Relaxed surfaces of BaPbAl4B4O14 (P-1)

Miller indices refer to the conventional cell with roughly a = 5.0 Å, b = 8.1 Å, c = 15.5 Å, alpha = 89.3°, beta = 86.0°, gamma = 83.6°. A slab's termination, or an adsorbate's site, needn't be the most stable one. Unless it was free, the lattice is the bulk crystal's, which may come from another functional.

A (-111) slab (24 Al, 24 B, 6 Ba, 84 O and 6 Pb atoms), relaxed in r2SCAN:
144
Lattice="9.9891 0 0 3.5931 16.169 0 0 0 28.4122" pbc="T T F"
O 3.652 0.866 8.452
O 2.123 5.029 8.707
O 10.269 8.833 8.683
O 8.836 12.902 8.742
Al 3.739 4.626 8.792
O 5.081 5.708 8.787
Al 10.46 12.548 8.915
B 4.522 1.654 9.002
O 11.722 13.728 9.001
O 4.305 3.085 9.205
B 11.239 9.581 9.154
O 11.123 11.034 9.247
B 6.043 5.585 9.737
O 5.664 1.378 9.758
B 12.808 13.543 9.819
O 2.402 9.278 9.856
Al 1.217 5.031 10.158
O 6.877 6.573 10.177
Al 7.979 12.977 10.218
O 3.69 14.52 10.171
Ba 2.164 0.134 10.322
Pb 8.897 8.174 10.422
Ba 7.844 0.112 10.531
O 10.061 3.808 10.501
O 6.121 4.512 10.633
O 2.986 12.435 10.648
Pb 4.809 8.278 10.696
O 6.807 11.81 10.662
O 9.91 1.432 10.818
Al 5.515 2.82 10.836
O 6.719 9.423 10.927
Al 12.362 10.752 10.876
O 10.952 6.6 11.01
O 7.856 14.594 10.988
B 10.41 2.639 11.141
B 7.193 10.645 11.275
O 2.538 5.017 11.484
O 9.371 12.949 11.472
B 2.047 6.325 11.804
B 8.941 14.293 11.776
O 6.914 2.279 11.889
Al 6.812 5.765 11.946
O 3.833 10.217 11.866
O 4.243 2.708 12.014
Al 3.699 13.707 11.961
O 1.418 2.653 12.131
O 11.089 10.69 12.069
O 8.21 10.658 12.237
O 8.261 6.713 12.431
O 5.113 14.714 12.44
O 5.379 6.645 12.476
O 12.272 14.549 12.508
Al 2.862 3.558 12.62
O 9.597 15.083 12.631
O 2.644 7.099 12.729
Al 9.699 11.54 12.656
B 7.547 3.065 12.779
B 4.455 10.999 12.782
O 7.22 4.392 13.059
O 4.1 12.318 13.067
B 9.048 6.728 13.507
B 5.886 14.722 13.538
O 5.429 10.592 13.647
O 8.482 2.622 13.677
Al 4.146 6.514 13.702
Al 11.024 14.468 13.689
O 3.451 4.869 13.919
O 10.256 12.852 13.94
O 9.742 7.821 13.972
Pb 11.823 9.102 13.994
O 6.561 15.811 14.01
Ba 5.182 1.18 14.105
Ba 0.637 1.221 14.307
O 2.851 2.76 14.402
Pb 7.578 9.469 14.418
O 9.659 10.749 14.44
O 9.145 5.719 14.472
O 5.961 13.702 14.493
Al 8.377 4.103 14.723
Al 5.266 12.056 14.71
O 10.92 15.948 14.735
O 3.983 7.979 14.765
B 3.526 3.849 14.874
B 10.353 11.843 14.905
O 5.312 6.253 15.346
O 12.181 14.179 15.353
B 4.957 7.572 15.63
B 11.854 15.505 15.633
O 6.768 11.471 15.683
O 9.804 3.488 15.781
Al 9.703 7.031 15.756
Al 6.55 15.013 15.792
O 7.129 4.021 15.905
O 4.033 11.926 15.937
O 4.299 3.857 15.972
O 11.141 11.857 15.981
O 11.191 7.912 16.176
O 8.313 7.881 16.343
O 7.994 15.918 16.281
O 5.169 15.863 16.398
O 8.894 0.123 16.523
Al 5.713 4.863 16.451
O 5.579 8.354 16.546
Al 12.59 12.806 16.466
B 10.46 4.278 16.637
B 7.365 12.246 16.608
O 10.03 5.622 16.941
O 6.874 13.553 16.928
B 2.219 7.926 17.137
B 8.991 15.931 17.271
O 1.556 3.976 17.424
O 8.449 11.97 17.402
Al 7.039 7.819 17.536
O 2.693 9.147 17.486
O 5.898 0.969 17.594
Al 3.897 15.75 17.576
Pb 4.603 10.292 17.717
O 6.426 6.135 17.764
O 2.605 6.761 17.751
O 3.291 14.059 17.779
Ba 7.964 2.289 17.881
O 9.34 14.763 17.911
Pb 10.505 10.396 17.991
Ba 3.655 2.268 18.09
O 5.722 4.05 18.241
Al 1.433 5.594 18.194
O 12.524 11.998 18.235
Al 8.195 13.539 18.254
B 6.593 5.027 18.594
O 7.01 9.292 18.556
O 10.144 1.024 18.654
B 3.369 12.986 18.675
O 8.278 7.537 19.165
O 5.107 15.486 19.207
B 8.162 8.989 19.258
B 1.297 0.747 19.41
O 7.68 4.842 19.411
Al 8.941 6.023 19.497
O 4.331 12.862 19.625
Al 5.673 13.944 19.62
O 10.565 5.668 19.67
O 9.133 9.737 19.729
O 7.289 13.541 19.705
O 2.167 1.536 19.96
